Relaxed structures: P4/nmm PbClF(001) on P63/mmc Na3P(0001)

6 cells of PbClF(001) on 5 of Na3P(0001), with [010] along [1-100]; the film is strained by +3.8% and −0.1% in the plane and −2.1% along its normal. The learned potential PET-MAD placed the film on the substrate, for up to three pairs of terminations. DFT then relaxed up to 6 Å on each side of the interface, with the rest of the substrate held and the rest of the film rigid, and the same atoms of each slab alone.

The interface (36 Cl, 36 F, 90 Na, 30 P and 36 Pb atoms), relaxed in r2SCAN+rVV10:
228
Lattice="0 8.4854 0 -12.2477 -4.2427 0 0 0 60.48" pbc="T T F"
Na -9.797 -2.825 7.176
Na -7.347 1.418 7.176
Na -2.448 1.418 7.176
Na -4.898 5.66 7.176
Na 0.001 5.66 7.176
P -7.35 -1.414 8.594
P -9.8 2.829 8.594
P -4.901 2.829 8.594
P -0.002 2.829 8.594
P -2.451 7.072 8.594
Na -9.797 0 8.66
Na -4.899 0 8.66
Na 0.001 0 8.66
Na -7.348 4.243 8.66
Na -2.449 4.243 8.66
Na -9.805 -2.831 10.107
Na -7.356 1.411 10.107
Na -2.457 1.411 10.107
Na -4.906 5.654 10.107
Na -0.007 5.654 10.107
Na -7.36 -1.415 11.496
Na -9.81 2.828 11.496
Na -4.911 2.828 11.496
Na -0.012 2.828 11.496
Na -2.461 7.071 11.496
P -9.798 -2.829 12.97
Na -9.798 0 12.97
Na -4.899 0 12.97
Na 0 0 12.97
P -7.349 1.414 12.97
P -2.45 1.414 12.97
Na -7.349 4.243 12.97
Na -2.45 4.243 12.97
P -4.899 5.657 12.97
P 0 5.657 12.97
Na -7.349 -1.414 14.441
Na -9.798 2.829 14.441
Na -4.899 2.829 14.441
Na 0 2.829 14.441
Na -2.45 7.071 14.441
Na -9.798 -2.829 15.866
Na -7.349 1.414 15.866
Na -2.45 1.414 15.866
Na -4.899 5.657 15.866
Na 0 5.657 15.866
P -7.349 -1.414 17.337
Na -9.798 0 17.337
Na -4.899 0 17.337
Na 0 0 17.337
P -9.798 2.829 17.337
P -4.899 2.829 17.337
P 0 2.829 17.337
Na -7.349 4.243 17.337
Na -2.45 4.243 17.337
P -2.45 7.071 17.337
Na -9.798 -2.829 18.809
Na -7.349 1.414 18.809
Na -2.45 1.414 18.809
Na -4.899 5.657 18.809
Na 0 5.657 18.809
Na -7.349 -1.414 20.234
Na -9.798 2.829 20.234
Na -4.899 2.829 20.234
Na 0 2.829 20.234
Na -2.45 7.071 20.234
P -9.798 -2.829 21.705
Na -9.798 0 21.705
Na -4.899 0 21.705
Na 0 0 21.705
P -7.349 1.414 21.705
P -2.45 1.414 21.705
Na -7.349 4.243 21.705
Na -2.45 4.243 21.705
P -4.899 5.657 21.705
P 0 5.657 21.705
Na -7.349 -1.414 23.176
Na -9.798 2.829 23.176
Na -4.899 2.829 23.176
Na 0 2.829 23.176
Na -2.45 7.071 23.176
Na -9.798 -2.829 24.601
Na -7.349 1.414 24.601
Na -2.45 1.414 24.601
Na -4.899 5.657 24.601
Na 0 5.657 24.601
P -7.349 -1.414 26.072
Na -9.798 0 26.072
Na -4.899 0 26.072
Na 0 0 26.072
P -9.798 2.829 26.072
P -4.899 2.829 26.072
P 0 2.829 26.072
Na -7.349 4.243 26.072
Na -2.45 4.243 26.072
P -2.45 7.071 26.072
Na -7.49 1.463 27.532
Na -2.309 1.467 27.531
Na -9.74 -2.893 27.573
Na -0.044 5.606 27.569
Na -4.901 5.695 27.595
Na -4.902 2.402 28.931
Na -7.406 -1.187 28.99
Na -2.391 7.314 28.999
Na -12.051 -1.519 29.129
Na -9.979 2.725 29.133
Na -2.554 4.242 29.795
Na -7.214 4.226 29.87
P -0.14 5.626 30.449
P -9.641 -2.869 30.455
P -7.366 1.423 30.451
P -2.428 1.45 30.454
P -4.885 5.721 30.467
Na -4.887 0.041 30.913
Na -9.896 -0.009 31.011
Na -12.148 4.244 31.009
Na -7.288 -1.783 31.819
Na -2.495 6.658 31.832
Na -4.826 3.212 31.905
Na -9.029 3.248 32.044
Na -0.776 3.27 32.038
Cl -11.048 -0.753 34.138
Cl -10.983 3.493 34.14
Cl -6.935 3.549 34.119
Cl -2.837 3.553 34.122
Cl -6.917 -0.778 34.282
Cl -2.855 -0.775 34.279
Pb -9.003 -2.888 35.201
Pb -4.886 5.607 35.189
Pb -0.763 5.6 35.21
Pb -8.96 1.331 35.265
Pb -4.885 1.34 35.284
Pb -0.804 1.326 35.269
F -8.999 -0.745 36.645
F -6.922 1.373 36.633
F -2.85 1.377 36.631
F -8.967 3.475 36.632
F -4.882 3.457 36.625
F -0.804 3.477 36.63
F -0.778 7.739 36.648
F -11.019 -2.88 36.651
F -4.89 -0.723 36.663
F -10.998 1.359 36.654
F -6.936 5.598 36.666
F -2.832 5.598 36.67
Pb -11.023 -0.765 38.124
Pb -6.935 -0.786 38.12
Pb -2.839 -0.782 38.118
Pb -10.997 3.479 38.123
Pb -6.927 3.503 38.105
Pb -2.841 3.501 38.106
Cl -8.969 -2.878 39.117
Cl -8.969 1.365 39.117
Cl -4.886 1.365 39.117
Cl -0.804 1.365 39.117
Cl -4.886 5.608 39.117
Cl -0.804 5.608 39.117
Cl -11.011 -0.758 41.232
Cl -6.929 -0.758 41.232
Cl -2.846 -0.758 41.232
Cl -11.011 3.485 41.232
Cl -6.929 3.485 41.232
Cl -2.846 3.485 41.232
Pb -8.97 -2.879 42.246
Pb -8.97 1.363 42.246
Pb -4.887 1.363 42.246
Pb -0.805 1.363 42.246
Pb -4.887 5.606 42.246
Pb -0.805 5.606 42.246
F -11.01 -2.879 43.695
F -8.969 -0.759 43.686
F -4.886 -0.759 43.686
F -11.01 1.364 43.695
F -6.928 1.364 43.695
F -2.845 1.364 43.695
F -8.969 3.484 43.686
F -4.886 3.484 43.686
F -0.804 3.484 43.686
F -6.928 5.607 43.695
F -2.845 5.607 43.695
F -0.804 7.727 43.686
Pb -11.01 -0.756 45.139
Pb -6.928 -0.756 45.139
Pb -2.845 -0.756 45.139
Pb -11.01 3.486 45.139
Pb -6.928 3.486 45.139
Pb -2.845 3.486 45.139
Cl -8.969 -2.878 46.156
Cl -8.969 1.365 46.156
Cl -4.886 1.365 46.156
Cl -0.804 1.365 46.156
Cl -4.886 5.608 46.156
Cl -0.804 5.608 46.156
Cl -11.011 -0.758 48.272
Cl -6.929 -0.758 48.272
Cl -2.846 -0.758 48.272
Cl -11.011 3.485 48.272
Cl -6.929 3.485 48.272
Cl -2.846 3.485 48.272
Pb -8.969 -2.884 49.308
Pb -8.969 1.359 49.308
Pb -4.886 1.359 49.308
Pb -0.804 1.359 49.308
Pb -4.886 5.602 49.308
Pb -0.804 5.602 49.308
F -11.006 -2.869 50.759
F -8.963 -0.757 50.754
F -4.881 -0.757 50.754
F -11.006 1.373 50.759
F -6.923 1.373 50.759
F -2.841 1.373 50.759
F -8.963 3.486 50.754
F -4.881 3.486 50.754
F -0.798 3.486 50.754
F -6.923 5.616 50.759
F -2.841 5.616 50.759
F -0.798 7.728 50.754
Pb -11.02 -0.799 52.217
Pb -6.937 -0.799 52.217
Pb -2.854 -0.799 52.217
Pb -11.02 3.444 52.217
Pb -6.937 3.444 52.217
Pb -2.854 3.444 52.217
Cl -8.968 -2.852 53.26
Cl -8.968 1.391 53.26
Cl -4.886 1.391 53.26
Cl -0.803 1.391 53.26
Cl -4.886 5.634 53.26
Cl -0.803 5.633 53.26

The strained slab of P4/nmm PbClF(001) alone (36 Cl, 36 F and 36 Pb atoms), relaxed in r2SCAN+rVV10:
108
Lattice="0 8.4854 0 -12.2477 -4.2427 0 0 0 33.6" pbc="T T F"
Cl -11 -0.684 7.268
Cl -6.924 -0.683 7.266
Cl -2.835 -0.682 7.274
Cl -11.001 3.561 7.268
Cl -6.923 3.557 7.276
Cl -2.838 3.561 7.272
Pb -8.972 -3.004 8.319
Pb -8.976 1.239 8.313
Pb -4.894 1.242 8.322
Pb -0.806 1.242 8.316
Pb -4.893 5.486 8.316
Pb -0.806 5.481 8.319
F -11.008 -2.891 9.77
F -8.969 -0.74 9.761
F -4.89 -0.743 9.762
F -11.006 1.349 9.769
F -6.936 1.356 9.773
F -2.841 1.351 9.764
F -8.971 3.495 9.756
F -4.889 3.507 9.767
F -0.802 3.499 9.763
F -6.926 5.599 9.768
F -2.845 5.594 9.77
F -0.806 7.747 9.762
Pb -11.01 -0.79 11.21
Pb -6.927 -0.789 11.21
Pb -2.847 -0.787 11.208
Pb -11.008 3.453 11.208
Pb -6.931 3.459 11.209
Pb -2.842 3.451 11.208
Cl -8.964 -2.88 12.233
Cl -8.964 1.363 12.233
Cl -4.882 1.363 12.233
Cl -0.799 1.363 12.233
Cl -4.882 5.606 12.233
Cl -0.799 5.606 12.233
Cl -11.006 -0.76 14.348
Cl -6.924 -0.76 14.348
Cl -2.841 -0.76 14.348
Cl -11.006 3.483 14.348
Cl -6.924 3.483 14.348
Cl -2.841 3.483 14.348
Pb -8.965 -2.881 15.362
Pb -8.965 1.361 15.362
Pb -4.883 1.361 15.362
Pb -0.8 1.361 15.362
Pb -4.883 5.604 15.362
Pb -0.8 5.604 15.362
F -11.006 -2.881 16.811
F -8.964 -0.761 16.802
F -4.882 -0.761 16.802
F -11.006 1.362 16.811
F -6.923 1.362 16.811
F -2.841 1.362 16.811
F -8.964 3.482 16.802
F -4.882 3.482 16.802
F -0.799 3.482 16.802
F -6.923 5.605 16.811
F -2.841 5.605 16.811
F -0.799 7.725 16.802
Pb -11.006 -0.758 18.255
Pb -6.923 -0.758 18.255
Pb -2.841 -0.758 18.255
Pb -11.006 3.485 18.255
Pb -6.923 3.485 18.255
Pb -2.841 3.485 18.255
Cl -8.964 -2.88 19.272
Cl -8.964 1.363 19.272
Cl -4.882 1.363 19.272
Cl -0.799 1.363 19.272
Cl -4.882 5.606 19.272
Cl -0.799 5.606 19.272
Cl -11.006 -0.76 21.388
Cl -6.924 -0.76 21.388
Cl -2.841 -0.76 21.388
Cl -11.006 3.483 21.388
Cl -6.924 3.483 21.388
Cl -2.841 3.483 21.388
Pb -8.964 -2.885 22.424
Pb -8.964 1.357 22.424
Pb -4.882 1.357 22.424
Pb -0.799 1.357 22.424
Pb -4.882 5.6 22.424
Pb -0.799 5.6 22.424
F -11.001 -2.871 23.875
F -8.959 -0.759 23.87
F -4.876 -0.759 23.87
F -11.001 1.371 23.875
F -6.919 1.371 23.875
F -2.836 1.371 23.875
F -8.959 3.484 23.87
F -4.876 3.484 23.87
F -0.794 3.484 23.87
F -6.919 5.614 23.875
F -2.836 5.614 23.875
F -0.794 7.726 23.87
Pb -11.015 -0.801 25.333
Pb -6.932 -0.801 25.333
Pb -2.85 -0.801 25.333
Pb -11.015 3.442 25.333
Pb -6.932 3.442 25.333
Pb -2.85 3.442 25.333
Cl -8.964 -2.854 26.376
Cl -8.964 1.389 26.376
Cl -4.881 1.389 26.376
Cl -0.799 1.389 26.376
Cl -4.881 5.632 26.376
Cl -0.799 5.632 26.376
